Relaxed structures from a DFT study of these cases:
- HfCl4 adsorbed on a full inhibitor layer of benzenethiol (bound by PhSH + OH* → C6H5S* + H2O; 4.2 per nm²) on amorphous HfO2 with 6.7 OH per nm²
- the reaction [C6H5S]* + HfCl4 → Cl* + [C6H5S]HfCl3 at a full inhibitor layer of benzenethiol (bound by PhSH + OH* → C6H5S* + H2O; 4.2 per nm²) on amorphous HfO2 with 6.7 OH per nm²
- the reaction HfCl4 → HfCl3* + Cl* at a full inhibitor layer of benzenethiol (bound by PhSH + OH* → C6H5S* + H2O; 4.2 per nm²) on amorphous HfO2 with 6.7 OH per nm²
- the reaction O-H* + HfCl4 → O-HfCl3* + HCl at a full inhibitor layer of benzenethiol (bound by PhSH + OH* → C6H5S* + H2O; 4.2 per nm²) on amorphous HfO2 with 6.7 OH per nm²
- HfCl4 adsorbed on a full inhibitor layer of benzenethiol (bound by PhSH + OH* → C6H5S* + H2O; 4.2 per nm²), less one molecule per cell, on amorphous HfO2 with 6.7 OH per nm²
- the reaction [C6H5S]* + HfCl4 → Cl* + [C6H5S]HfCl3 at a full inhibitor layer of benzenethiol (bound by PhSH + OH* → C6H5S* + H2O; 4.2 per nm²), less one molecule per cell, on amorphous HfO2 with 6.7 OH per nm²
- the reaction HfCl4 → HfCl3* + Cl* at a full inhibitor layer of benzenethiol (bound by PhSH + OH* → C6H5S* + H2O; 4.2 per nm²), less one molecule per cell, on amorphous HfO2 with 6.7 OH per nm²
- the reaction O-H* + HfCl4 → O-HfCl3* + HCl at a full inhibitor layer of benzenethiol (bound by PhSH + OH* → C6H5S* + H2O; 4.2 per nm²), less one molecule per cell, on amorphous HfO2 with 6.7 OH per nm²

They can include metastable forms and reference structures, such as a clean host or a free molecule. Learned potentials proposed many of the starting structures, and made any amorphous part.

A slab (C30Cl4H34Hf29O58S5), relaxed in r2SCAN+rVV10 with the first 49 atoms held:
160
Lattice="11.0452 0 0 -0.3012 10.8186 0 0 0 32.5" pbc="T T F"
H 3.936 6.808 6
O 4.147 7.473 6.655
H 0.503 1.544 7.021
H 2.618 3.776 7.005
O 1.034 0.885 7.479
O 1.971 3.436 7.627
H 6.892 8.544 7.691
O 1.544 9.102 7.869
O 9.528 8.735 8.066
Hf 3.057 7.979 8.209
H 4.377 10.627 8.22
O 2.018 6.307 8.3
O 4.565 9.685 8.312
O 6.901 8.257 8.61
Hf -0.088 9.996 8.559
O 10.165 4.413 8.75
Hf 2.333 1.742 8.914
O 4.261 1.958 8.916
Hf 1.026 4.792 8.981
H 6.879 6.044 8.958
O 9.872 0.572 9.287
O 6.962 5.309 9.578
O 7.571 2.533 9.751
Hf 8.725 8.243 9.782
O 1.72 0.124 9.932
Hf 5.617 9.168 10.042
O 1.548 3.061 10.13
Hf 8.717 4.309 10.109
O 3.958 7.954 10.117
Hf 5.618 2.347 10.356
O 9.403 6.454 10.389
O 10.53 9.066 10.431
O 5.564 0.263 10.567
Hf 8.797 1.012 10.78
O 7.66 9.826 10.836
O 0.983 5.385 10.872
O 5.046 4.194 10.951
O 6.887 7.56 10.973
O 9.74 2.813 11.216
Hf 6.206 5.764 11.69
O 1.466 8.172 11.661
Hf 0.733 10.249 11.7
Hf -0.152 6.857 11.828
Hf 0.517 3.438 11.92
O 7.726 4.499 11.956
O 4.279 2.079 12.061
O 6.846 1.814 12.203
Hf 3.387 7.977 12.179
O 5.192 9.052 12.168
O 10.012 0.202 12.231
O 4.168 6.141 12.343
O 1.039 1.511 12.362
O 10.275 5.04 12.579
O 2.814 10.188 12.587
Hf 5.161 0.308 12.661
Hf 4.003 3.959 12.748
O 9.378 8.126 12.786
Hf 7.339 8.671 12.811
O 2.041 4.133 13.207
O 5.776 4.351 13.522
O 6.769 6.857 13.516
Hf 7.462 3.172 13.558
O 6.65 10.448 13.594
O 0.429 9.938 13.719
O 0.398 6.85 13.903
Hf 10.783 1.086 13.985
O 8.825 1.734 14.21
O -0.036 3.152 14.175
O 2.944 8.107 14.264
O 4.398 0.187 14.63
O 3.839 2.905 14.591
Hf 10.253 5.121 14.559
O 8.298 4.719 14.73
Hf 10.089 8.621 14.719
Hf 2.203 10.052 14.744
H 5.711 4.802 14.884
O 6.441 1.97 14.964
O 7.906 8.732 14.953
O 1.586 1.274 15.104
Hf 1.916 3.342 15.106
Hf 7.898 0.231 15.22
O 9.583 10.55 15.328
O 3.295 5.425 15.441
Hf 1.81 6.854 15.428
Hf 7.47 6.598 15.477
O 9.509 6.829 15.53
O 0.822 4.996 15.804
O 5.915 5.117 15.844
O 0.866 8.651 15.815
Hf 4.733 1.668 15.895
H 7.612 3.252 16.68
H 9.799 4.3 16.905
O 3.455 3.173 17.015
S 5.528 7.698 16.98
C 8.426 2.683 17.101
Hf 4.345 5.296 17.092
S 3.235 10.463 17.125
C 9.683 3.264 17.188
S 6.637 0.556 17.535
C 8.223 1.396 17.597
C 10.738 2.607 17.785
Cl 8.076 5.798 17.802
H 3.193 2.963 17.942
H 0.65 3.111 17.906
H 0.781 9.165 17.917
S 2.532 6.888 17.975
C 9.294 0.735 18.225
H 10.73 6.148 18.167
C 10.529 1.347 18.331
H 6.537 4.715 18.324
H 8.1 8.269 18.316
O 5.619 4.412 18.589
C 5.965 8.284 18.62
C 2.306 10.494 18.631
H 8.833 10.573 18.652
C 1.168 9.7 18.772
H 0.28 0.849 18.859
C 7.292 8.49 18.999
C 0.093 6.287 19.161
H 3.919 8.532 19.211
C 1.441 6.572 19.343
C 4.951 8.638 19.507
H 4.034 0.929 19.646
C 3.112 0.368 19.731
S 3.26 3.831 19.988
C 0.546 9.608 20.01
H 0.541 2.954 20.149
H 9.256 5.988 20.134
H 10.734 8.955 20.117
Cl 8 3.397 20.301
C 10.305 6.209 20.275
C 7.588 8.987 20.261
H 8.624 9.126 20.547
Hf 5.704 3.882 20.629
C 1.959 6.776 20.621
H 3.01 7.003 20.753
C 5.256 9.152 20.76
C 2.46 0.293 20.956
C 1.026 10.321 21.101
C 0.885 3.144 21.155
C 6.576 9.321 21.15
C 2.184 3.597 21.374
H 4.447 9.428 21.426
C 10.813 6.411 21.552
C 1.118 6.691 21.72
H 2.858 0.846 21.798
Cl 5.8 5.801 21.924
Cl 5.412 2.019 22.039
H 10.062 2.593 22.031
H 6.813 9.721 22.128
H 0.531 10.25 22.062
C 0.024 2.941 22.224
H 10.156 6.341 22.41
C 2.603 3.872 22.677
H 1.527 6.846 22.712
H 3.596 4.258 22.867
C 0.449 3.191 23.523
C 1.739 3.661 23.742
H 10.822 3.03 24.357
H 2.08 3.872 24.749

A slab (C30Cl4H34Hf29O58S5), relaxed in r2SCAN+rVV10 with the first 49 atoms held:
160
Lattice="11.0452 0 0 -0.3012 10.8186 0 0 0 32.5" pbc="T T F"
H 3.936 6.808 6
O 4.147 7.473 6.655
H 0.503 1.544 7.021
H 2.618 3.776 7.005
O 1.034 0.885 7.479
O 1.971 3.436 7.627
H 6.892 8.544 7.691
O 1.544 9.102 7.869
O 9.528 8.735 8.066
Hf 3.057 7.979 8.209
H 4.377 10.627 8.22
O 2.018 6.307 8.3
O 4.565 9.685 8.312
O 6.901 8.257 8.61
Hf -0.088 9.996 8.559
O 10.165 4.413 8.75
Hf 2.333 1.742 8.914
O 4.261 1.958 8.916
Hf 1.026 4.792 8.981
H 6.879 6.044 8.958
O 9.872 0.572 9.287
O 6.962 5.309 9.578
O 7.571 2.533 9.751
Hf 8.725 8.243 9.782
O 1.72 0.124 9.932
Hf 5.617 9.168 10.042
O 1.548 3.061 10.13
Hf 8.717 4.309 10.109
O 3.958 7.954 10.117
Hf 5.618 2.347 10.356
O 9.403 6.454 10.389
O 10.53 9.066 10.431
O 5.564 0.263 10.567
Hf 8.797 1.012 10.78
O 7.66 9.826 10.836
O 0.983 5.385 10.872
O 5.046 4.194 10.951
O 6.887 7.56 10.973
O 9.74 2.813 11.216
Hf 6.206 5.764 11.69
O 1.466 8.172 11.661
Hf 0.733 10.249 11.7
Hf -0.152 6.857 11.828
Hf 0.517 3.438 11.92
O 7.726 4.499 11.956
O 4.279 2.079 12.061
O 6.846 1.814 12.203
Hf 3.387 7.977 12.179
O 5.192 9.052 12.168
O 10.003 0.196 12.237
O 1.029 1.514 12.353
O 4.167 6.14 12.356
O 10.282 5.043 12.596
O 2.815 10.199 12.587
Hf 5.148 0.305 12.683
Hf 4 3.945 12.756
O 9.399 8.123 12.801
Hf 7.369 8.688 12.753
O 2.041 4.137 13.207
O 6.808 6.863 13.433
O 5.766 4.362 13.543
O 6.674 10.438 13.527
Hf 7.429 3.167 13.582
O 0.443 9.93 13.72
O 0.39 6.861 13.923
Hf 10.799 1.09 13.984
O 8.853 1.776 14.238
O -0.042 3.163 14.221
O 2.95 8.098 14.261
O 4.447 0.163 14.644
O 3.837 2.889 14.616
Hf 10.25 5.141 14.586
Hf 10.127 8.622 14.745
Hf 2.238 10.103 14.748
O 8.272 4.735 14.812
H 5.536 5.203 14.771
O 7.879 8.715 14.928
O 6.48 1.89 14.962
Hf 7.895 0.224 15.149
O 1.579 1.257 15.071
Hf 1.899 3.381 15.146
Hf 7.506 6.654 15.349
O 9.587 10.546 15.327
Hf 1.836 6.874 15.441
O 3.175 5.276 15.543
O 5.669 5.712 15.638
O 9.524 6.839 15.621
O 0.881 8.655 15.84
O 0.744 5.012 15.858
Hf 4.735 1.744 15.968
H 8.835 2.286 16.528
O 3.083 3.126 17.017
O 5.586 3.325 17.107
Hf 4.391 5.043 17.102
H 0.19 10.589 17.108
H 6.549 3.398 17.199
S 3.115 10.643 17.174
S 6.874 0.204 17.483
C 8.564 2.455 17.566
H 9.818 4.198 17.687
S 2.963 7.015 17.746
S 6.782 6.472 17.793
H 2.752 2.781 17.863
C 0.814 0.188 18.048
H 9.385 7.74 18.032
C 7.68 1.606 18.244
C 9.124 3.551 18.216
C 2.174 0.357 18.315
H 9.871 0.369 18.807
H 4.98 8.676 18.946
C 10.922 0.526 19.013
C 8.872 7.808 18.986
C 7.609 7.234 19.15
C 2.989 7.923 19.261
C 2.583 0.881 19.542
C 8.807 3.818 19.54
C 7.374 1.874 19.579
C 4.131 8.637 19.616
Cl 4.247 4.541 19.679
H 3.637 0.998 19.764
H 1.017 7.289 19.82
H 10.437 8.925 19.919
H 9.231 4.679 20.038
H 6.682 1.232 20.11
C 1.883 7.873 20.102
C 9.466 8.468 20.053
C 0.278 1.019 20.248
C 7.935 2.974 20.218
C 6.974 7.289 20.388
C 1.63 1.191 20.504
H 6.008 6.822 20.519
C 4.16 9.293 20.839
H 10.584 1.269 21
H 5.052 9.84 21.126
S 1.316 4.554 21.186
H 7.68 3.178 21.252
C 1.928 8.539 21.321
C 8.814 8.568 21.278
C 7.573 7.965 21.443
H 1.965 1.55 21.468
C 3.064 9.245 21.693
H 10.167 6.236 21.852
H 1.073 8.486 21.985
Cl 4.729 2.265 22.144
H 9.277 9.104 22.098
Hf 3.515 4.293 22.228
C -0.04 4.309 22.312
C 10.037 5.311 22.403
H 7.054 8.021 22.393
H 3.099 9.759 22.646
Cl 4.727 6.222 22.74
H 0.527 2.341 22.97
C 10.822 3.119 23.017
C 8.902 5.119 23.181
H 8.155 5.902 23.234
C 9.687 2.936 23.796
C 8.719 3.931 23.879
H 9.561 2.008 24.342
Cl 2.685 3.943 24.368
H 7.832 3.783 24.482

A slab (C24ClH29Hf28O58S4), relaxed in r2SCAN+rVV10 with the first 49 atoms held:
144
Lattice="11.0452 0 0 -0.3012 10.8186 0 0 0 32.5" pbc="T T F"
H 3.936 6.808 6
O 4.147 7.473 6.655
H 0.503 1.544 7.021
H 2.618 3.776 7.005
O 1.034 0.885 7.479
O 1.971 3.436 7.627
H 6.892 8.544 7.691
O 1.544 9.102 7.869
O 9.528 8.735 8.066
Hf 3.057 7.979 8.209
H 4.377 10.627 8.22
O 2.018 6.307 8.3
O 4.565 9.685 8.312
O 6.901 8.257 8.61
Hf -0.088 9.996 8.559
O 10.165 4.413 8.75
Hf 2.333 1.742 8.914
O 4.261 1.958 8.916
Hf 1.026 4.792 8.981
H 6.879 6.044 8.958
O 9.872 0.572 9.287
O 6.962 5.309 9.578
O 7.571 2.533 9.751
Hf 8.725 8.243 9.782
O 1.72 0.124 9.932
Hf 5.617 9.168 10.042
O 1.548 3.061 10.13
Hf 8.717 4.309 10.109
O 3.958 7.954 10.117
Hf 5.618 2.347 10.356
O 9.403 6.454 10.389
O 10.53 9.066 10.431
O 5.564 0.263 10.567
Hf 8.797 1.012 10.78
O 7.66 9.826 10.836
O 0.983 5.385 10.872
O 5.046 4.194 10.951
O 6.887 7.56 10.973
O 9.74 2.813 11.216
Hf 6.206 5.764 11.69
O 1.466 8.172 11.661
Hf 0.733 10.249 11.7
Hf -0.152 6.857 11.828
Hf 0.517 3.438 11.92
O 7.726 4.499 11.956
O 4.279 2.079 12.061
O 6.846 1.814 12.203
Hf 3.387 7.977 12.179
O 5.192 9.052 12.168
O 10.002 0.197 12.241
O 1.029 1.515 12.358
O 4.172 6.143 12.356
O 10.284 5.043 12.601
O 2.813 10.206 12.595
Hf 5.139 0.303 12.686
Hf 4.001 3.948 12.752
O 9.4 8.124 12.804
Hf 7.37 8.686 12.752
O 2.039 4.14 13.195
O 6.819 6.859 13.431
O 5.768 4.358 13.543
O 6.672 10.436 13.525
Hf 7.429 3.168 13.581
O 0.446 9.926 13.723
O 0.387 6.863 13.926
Hf 10.801 1.088 13.989
O 8.857 1.78 14.25
O -0.037 3.165 14.23
O 2.935 8.095 14.24
O 3.832 2.868 14.587
Hf 10.253 5.147 14.593
O 4.442 0.147 14.661
O 8.276 4.737 14.814
H 5.522 5.243 14.777
Hf 10.129 8.619 14.75
Hf 2.227 10.108 14.767
O 7.878 8.714 14.932
O 6.486 1.883 14.965
Hf 7.899 0.223 15.143
O 1.577 1.245 15.08
Hf 1.901 3.388 15.133
O 9.591 10.545 15.334
Hf 7.506 6.653 15.352
Hf 1.855 6.869 15.432
O 3.163 5.257 15.5
O 5.669 5.743 15.637
O 9.527 6.842 15.633
O 0.742 5.017 15.88
O 0.879 8.651 15.856
Hf 4.729 1.754 15.953
H 8.927 2.241 16.631
O 3.091 3.104 16.966
O 5.598 3.326 17.086
H 6.558 3.429 17.147
Hf 4.363 5.028 17.104
S 3.114 10.701 17.223
S 3.39 7.374 17.444
S 6.909 0.17 17.489
H 0.225 10.397 17.464
C 8.611 2.408 17.657
H 2.774 2.805 17.835
H 9.875 4.134 17.844
S 6.823 6.339 17.815
H 9.163 8.008 18.169
C 0.881 0.178 18.293
C 7.687 1.563 18.283
C 9.154 3.491 18.341
C 2.24 0.485 18.393
C 8.724 7.815 19.142
C 3.11 7.969 19.08
H 9.994 0.387 19.187
C 7.576 7.026 19.243
H 1.07 7.302 19.235
H 5.111 8.741 19.185
C 0.002 0.631 19.267
C 2.701 1.251 19.469
Cl 3.861 4.696 19.471
H 3.759 1.48 19.556
C 7.322 1.829 19.605
C 8.786 3.75 19.654
C 1.891 7.806 19.731
C 4.174 8.611 19.711
H 6.601 1.184 20.095
H 9.199 4.602 20.179
H 10.184 8.965 20.195
C 0.458 1.398 20.335
C 7.867 2.914 20.279
C 9.299 8.348 20.287
C 1.807 1.714 20.428
C 7.013 6.776 20.497
H 6.117 6.169 20.567
C 1.749 8.282 21.03
C 4.018 9.078 21.008
H 10.804 1.755 21.081
H 2.175 2.326 21.242
H 7.56 3.114 21.299
H 0.807 8.141 21.546
C 8.74 8.103 21.537
H 4.852 9.566 21.5
C 7.597 7.316 21.635
C 2.807 8.915 21.67
H 9.189 8.528 22.427
H 7.149 7.123 22.603
H 2.686 9.281 22.683

A slab (C24Cl4H30Hf29O59S4), relaxed in r2SCAN+rVV10 with the first 49 atoms held:
150
Lattice="11.0452 0 0 -0.3012 10.8186 0 0 0 30" pbc="T T F"
H 3.936 6.808 6
O 4.147 7.473 6.655
H 0.503 1.544 7.021
H 2.618 3.776 7.005
O 1.034 0.885 7.479
O 1.971 3.436 7.627
H 6.892 8.544 7.691
O 1.544 9.102 7.87
O 9.528 8.735 8.066
Hf 3.057 7.979 8.209
H 4.377 10.627 8.22
O 2.018 6.307 8.3
O 4.565 9.685 8.312
O 6.901 8.257 8.61
Hf -0.088 9.996 8.559
O 10.165 4.413 8.75
Hf 2.333 1.742 8.914
O 4.261 1.958 8.916
Hf 1.026 4.792 8.981
H 6.879 6.044 8.958
O 9.872 0.572 9.287
O 6.962 5.309 9.578
O 7.571 2.533 9.751
Hf 8.725 8.243 9.782
O 1.72 0.124 9.932
Hf 5.617 9.168 10.042
O 1.548 3.061 10.13
Hf 8.717 4.309 10.109
O 3.958 7.954 10.117
Hf 5.618 2.347 10.356
O 9.403 6.454 10.389
O 10.53 9.066 10.431
O 5.564 0.263 10.567
Hf 8.797 1.012 10.78
O 7.66 9.826 10.836
O 0.983 5.385 10.872
O 5.046 4.194 10.951
O 6.887 7.56 10.973
O 9.74 2.813 11.216
Hf 6.206 5.764 11.69
O 1.466 8.172 11.661
Hf 0.733 10.249 11.7
Hf -0.152 6.857 11.828
Hf 0.517 3.438 11.92
O 7.726 4.499 11.956
O 4.279 2.079 12.061
O 6.846 1.814 12.203
Hf 3.387 7.977 12.179
O 5.192 9.052 12.168
O 10.009 0.19 12.234
O 1.028 1.508 12.364
O 4.179 6.136 12.354
O 10.286 5.039 12.603
O 2.814 10.204 12.584
Hf 5.149 0.303 12.679
Hf 4.013 3.944 12.786
O 9.385 8.119 12.801
Hf 7.367 8.704 12.76
O 2.05 4.08 13.177
Hf 7.499 3.158 13.549
O 5.802 4.318 13.532
O 6.778 6.877 13.46
O 6.681 10.454 13.543
O 0.452 9.912 13.721
O 0.355 6.886 13.913
Hf 10.814 1.08 13.995
O 8.873 1.748 14.221
O -0.041 3.165 14.235
O 2.972 8.116 14.231
O 4.445 0.161 14.638
Hf 10.247 5.148 14.593
O 3.864 2.861 14.718
Hf 10.133 8.595 14.75
Hf 2.238 10.099 14.744
O 8.27 4.75 14.781
H 5.68 4.947 14.787
O 7.889 8.725 14.921
O 6.524 1.916 14.954
O 1.596 1.235 15.103
Hf 1.888 3.375 15.147
Hf 7.937 0.2 15.177
O 3.22 5.266 15.266
Hf 7.456 6.653 15.347
O 9.616 10.518 15.322
Hf 1.882 6.854 15.388
O 5.804 5.419 15.696
O 9.474 6.831 15.652
O 0.778 5.079 15.818
O 0.918 8.63 15.856
Hf 4.876 1.705 15.964
H 7.551 3.188 16.857
Hf 4.235 5.14 16.98
O 2.718 3.523 17.091
S 3.387 10.452 17.122
O 2.96 6.862 17.192
C 8.406 2.711 17.313
O 5.242 3.255 17.352
H 9.533 4.534 17.373
S 6.894 0.331 17.495
C 9.544 3.465 17.569
S 6.188 7.011 17.603
C 8.37 1.357 17.662
H 3.128 7.599 17.788
H 2.577 3.075 17.931
H 5.87 3.277 18.096
C 9.512 0.772 18.232
C 10.66 2.887 18.155
H 1.199 8.931 18.186
H 0.468 3.508 18.395
C 10.646 1.532 18.474
H 9.19 10.541 18.494
H 8.693 7.896 18.707
C 2.611 10.464 18.709
H 0.464 1.067 18.935
H 1.437 6.624 19.046
C 1.599 9.541 18.99
C 6.574 7.924 19.054
C 7.898 8.239 19.361
H 4.204 1.175 19.515
S 3.84 5.02 19.639
C 3.4 0.475 19.721
C 1.166 5.824 19.719
H 4.515 8.103 19.677
Cl 6.926 4.319 19.828
H 10.144 6.396 19.836
C 5.547 8.347 19.901
C 2.136 4.916 20.148
C -0.143 5.695 20.169
C 1.108 9.431 20.286
H 0.356 8.683 20.509
C 8.182 8.997 20.488
H 9.21 9.246 20.722
C 2.886 0.365 21.008
C 1.778 3.883 21.016
C 10.548 4.676 21.047
C 5.845 9.101 21.03
C 7.16 9.438 21.322
C 1.596 10.249 21.298
H 2.533 3.183 21.35
H 9.526 4.595 21.393
C 0.47 3.77 21.465
Hf 5.483 5.072 21.648
H 5.041 9.416 21.683
H 3.287 0.996 21.793
H 0.211 2.967 22.145
H 7.39 10.023 22.203
H 1.222 10.147 22.309
Cl 5.162 3.046 22.736
Cl 7.317 6.113 22.665
Cl 3.849 6.442 22.655

A slab (C24Cl4H30Hf29O59S4), relaxed in r2SCAN+rVV10 with the first 49 atoms held:
150
Lattice="11.0452 0 0 -0.3012 10.8186 0 0 0 30" pbc="T T F"
H 3.936 6.808 6
O 4.147 7.473 6.655
H 0.503 1.544 7.021
H 2.618 3.776 7.005
O 1.034 0.885 7.479
O 1.971 3.436 7.627
H 6.892 8.544 7.691
O 1.544 9.102 7.87
O 9.528 8.735 8.066
Hf 3.057 7.979 8.209
H 4.377 10.627 8.22
O 2.018 6.307 8.3
O 4.565 9.685 8.312
O 6.901 8.257 8.61
Hf -0.088 9.996 8.559
O 10.165 4.413 8.75
Hf 2.333 1.742 8.914
O 4.261 1.958 8.916
Hf 1.026 4.792 8.981
H 6.879 6.044 8.958
O 9.872 0.572 9.287
O 6.962 5.309 9.578
O 7.571 2.533 9.751
Hf 8.725 8.243 9.782
O 1.72 0.124 9.932
Hf 5.617 9.168 10.042
O 1.548 3.061 10.13
Hf 8.717 4.309 10.109
O 3.958 7.954 10.117
Hf 5.618 2.347 10.356
O 9.403 6.454 10.389
O 10.53 9.066 10.431
O 5.564 0.263 10.567
Hf 8.797 1.012 10.78
O 7.66 9.826 10.836
O 0.983 5.385 10.872
O 5.046 4.194 10.951
O 6.887 7.56 10.973
O 9.74 2.813 11.216
Hf 6.206 5.764 11.69
O 1.466 8.172 11.661
Hf 0.733 10.249 11.7
Hf -0.152 6.857 11.828
Hf 0.517 3.438 11.92
O 7.726 4.499 11.956
O 4.279 2.079 12.061
O 6.846 1.814 12.203
Hf 3.387 7.977 12.179
O 5.192 9.052 12.168
O 10.003 0.188 12.242
O 1.027 1.508 12.364
O 4.182 6.139 12.354
O 10.283 5.038 12.596
O 2.811 10.202 12.583
Hf 5.144 0.302 12.676
Hf 7.376 8.714 12.748
Hf 4.013 3.947 12.789
O 9.393 8.118 12.784
O 2.045 4.091 13.178
O 5.799 4.32 13.549
O 6.777 6.885 13.464
O 6.673 10.454 13.528
Hf 7.483 3.155 13.562
O 0.452 9.921 13.724
O 0.354 6.885 13.917
Hf 10.815 1.079 13.998
O 8.867 1.736 14.229
O -0.051 3.16 14.239
O 2.971 8.116 14.246
O 4.46 0.135 14.636
Hf 10.236 5.154 14.582
O 3.844 2.849 14.684
Hf 10.136 8.605 14.742
O 8.279 4.717 14.803
Hf 2.243 10.091 14.755
H 5.719 4.889 14.873
O 7.925 8.757 14.878
O 6.518 1.908 14.968
O 1.587 1.244 15.11
Hf 1.889 3.371 15.142
Hf 7.94 0.178 15.16
O 3.246 5.289 15.274
Hf 7.435 6.667 15.336
Hf 1.867 6.845 15.404
O 9.628 10.537 15.361
O 9.457 6.837 15.625
O 0.763 5.054 15.814
O 5.849 5.388 15.76
O 0.915 8.634 15.855
Hf 4.84 1.704 15.954
H 8.892 2.394 16.457
Hf 4.242 5.159 17.001
O 2.754 3.495 17.085
S 3.288 10.54 17.17
O 5.239 3.256 17.332
O 2.801 6.737 17.261
S 5.952 7.61 17.262
S 6.92 0.333 17.491
C 8.912 2.344 17.541
H 6.129 3.348 17.708
H 10.473 3.818 17.678
H 8.818 7.918 17.72
H 0.433 10.355 17.737
H 2.575 3.052 17.924
H 2.667 7.277 18.048
C 8.039 1.507 18.244
C 9.8 3.166 18.229
C 2.594 0.289 18.515
C 1.22 0.047 18.56
C 8.282 8.189 18.622
C 6.891 8.088 18.674
Cl 7.107 4.91 19.099
H 4.298 1.13 19.537
C 3.228 0.949 19.573
C 8.048 1.536 19.642
C 9.804 3.188 19.615
S 4.067 5.264 19.644
H 10.471 0.285 19.695
C 0.493 0.461 19.668
C 8.996 8.615 19.73
H 10.076 8.673 19.667
H 3.171 8.032 19.86
H 5.158 8.322 19.924
C 6.236 8.39 19.869
H 10.472 3.856 20.142
H 7.373 0.891 20.191
C 8.917 2.381 20.317
C 2.615 6.003 20.346
C 2.437 7.387 20.333
C 1.12 1.107 20.729
C 2.487 1.353 20.678
C 8.341 8.944 20.911
H 1.848 4.117 21.016
C 1.696 5.19 21.002
C 1.351 7.954 20.989
C 6.96 8.816 20.98
H 1.233 9.032 20.986
Hf 6.096 5.115 21.279
H 8.89 2.413 21.4
H 2.992 1.854 21.496
H 0.541 1.425 21.588
C 0.615 5.764 21.658
C 0.442 7.142 21.656
H 8.9 9.28 21.776
H 6.433 9.041 21.899
Cl 5.68 2.948 22.01
H -0.095 5.136 22.182
H 10.64 7.574 22.173
Cl 8.172 5.545 22.305
Cl 4.843 6.503 22.697

A slab (C24H30Hf28O59S4), relaxed in r2SCAN+rVV10 with the first 49 atoms held:
145
Lattice="11.0452 0 0 -0.3012 10.8186 0 0 0 30" pbc="T T F"
H 3.936 6.808 6
O 4.147 7.473 6.655
H 0.503 1.544 7.021
H 2.618 3.776 7.005
O 1.034 0.885 7.479
O 1.971 3.436 7.627
H 6.892 8.544 7.691
O 1.544 9.102 7.87
O 9.528 8.735 8.066
Hf 3.057 7.979 8.209
H 4.377 10.627 8.22
O 2.018 6.307 8.3
O 4.565 9.685 8.312
O 6.901 8.257 8.61
Hf -0.088 9.996 8.559
O 10.165 4.413 8.75
Hf 2.333 1.742 8.914
O 4.261 1.958 8.916
Hf 1.026 4.792 8.981
H 6.879 6.044 8.958
O 9.872 0.572 9.287
O 6.962 5.309 9.578
O 7.571 2.533 9.751
Hf 8.725 8.243 9.782
O 1.72 0.124 9.932
Hf 5.617 9.168 10.042
O 1.548 3.061 10.13
Hf 8.717 4.309 10.109
O 3.958 7.954 10.117
Hf 5.618 2.347 10.356
O 9.403 6.454 10.389
O 10.53 9.066 10.431
O 5.564 0.263 10.567
Hf 8.797 1.012 10.78
O 7.66 9.826 10.836
O 0.983 5.385 10.872
O 5.046 4.194 10.951
O 6.887 7.56 10.973
O 9.74 2.813 11.216
Hf 6.206 5.764 11.69
O 1.466 8.172 11.661
Hf 0.733 10.249 11.7
Hf -0.152 6.857 11.828
Hf 0.517 3.438 11.92
O 7.726 4.499 11.956
O 4.279 2.079 12.061
O 6.846 1.814 12.203
Hf 3.387 7.977 12.179
O 5.192 9.052 12.168
O 9.992 0.191 12.25
O 1.023 1.505 12.358
O 4.177 6.144 12.353
O 10.284 5.042 12.606
O 2.814 10.206 12.594
Hf 5.131 0.303 12.688
Hf 7.376 8.703 12.748
Hf 4.002 3.95 12.76
O 9.404 8.123 12.81
O 2.035 4.112 13.159
O 6.82 6.874 13.433
O 5.781 4.346 13.536
O 6.665 10.445 13.533
Hf 7.445 3.162 13.58
O 0.452 9.916 13.724
O 0.387 6.862 13.925
Hf 10.804 1.078 13.994
O -0.04 3.159 14.227
O 2.975 8.108 14.247
O 8.861 1.773 14.267
O 3.832 2.824 14.572
Hf 10.256 5.151 14.598
O 4.447 0.15 14.668
H 5.608 5.124 14.744
O 8.281 4.739 14.822
Hf 10.148 8.61 14.758
Hf 2.239 10.104 14.767
O 7.891 8.731 14.921
O 6.488 1.911 14.997
O 1.587 1.225 15.083
Hf 1.9 3.376 15.105
Hf 7.907 0.217 15.153
O 3.183 5.219 15.305
Hf 7.493 6.682 15.34
O 9.603 10.537 15.344
Hf 1.898 6.847 15.41
O 5.718 5.66 15.606
O 9.516 6.841 15.645
O 0.762 5.014 15.871
O 0.925 8.633 15.858
Hf 4.731 1.762 15.965
H 8.791 2.387 16.7
O 3.032 3.168 16.937
Hf 4.289 5.143 17.001
O 5.492 3.392 17.124
H 6.454 3.498 17.175
O 3.032 6.88 17.181
S 3.146 10.628 17.267
H 0.245 10.337 17.415
S 6.908 0.168 17.483
C 8.401 2.544 17.702
S 6.47 6.785 17.713
H 2.735 2.91 17.826
H 9.436 4.411 17.909
H 2.984 7.493 17.921
C 0.864 0.201 18.191
C 2.218 0.494 18.346
C 7.538 1.616 18.297
C 8.768 3.7 18.386
H 1.22 5.033 18.463
H 8.953 8.058 18.485
H 9.926 0.568 18.896
C 10.976 0.797 19.03
C 6.906 7.783 19.092
C 8.198 8.292 19.229
H 10.286 6.21 19.314
C 2.627 1.364 19.363
C 1.293 5.605 19.381
H 3.681 1.586 19.498
S 3.968 4.839 19.526
C 7.085 1.852 19.598
C 8.285 3.945 19.665
C 0.171 6.263 19.868
H 4.934 7.683 19.94
C 0.329 1.69 20.02
C 5.932 8.09 20.045
H 6.428 1.128 20.065
C 2.513 5.679 20.068
C 1.681 1.969 20.186
H 8.552 4.856 20.186
C 7.453 3.009 20.27
C 8.505 9.115 20.305
H 9.508 9.512 20.399
H 10.635 2.17 20.649
H 2.012 2.67 20.942
C 0.229 6.981 21.057
C 6.252 8.91 21.117
H 7.069 3.189 21.266
C 2.565 6.413 21.26
C 7.535 9.429 21.251
H 10.389 7.473 21.439
H 3.503 6.468 21.8
C 1.432 7.049 21.75
H 5.488 9.149 21.849
H 7.78 10.077 22.085
H 1.494 7.605 22.679
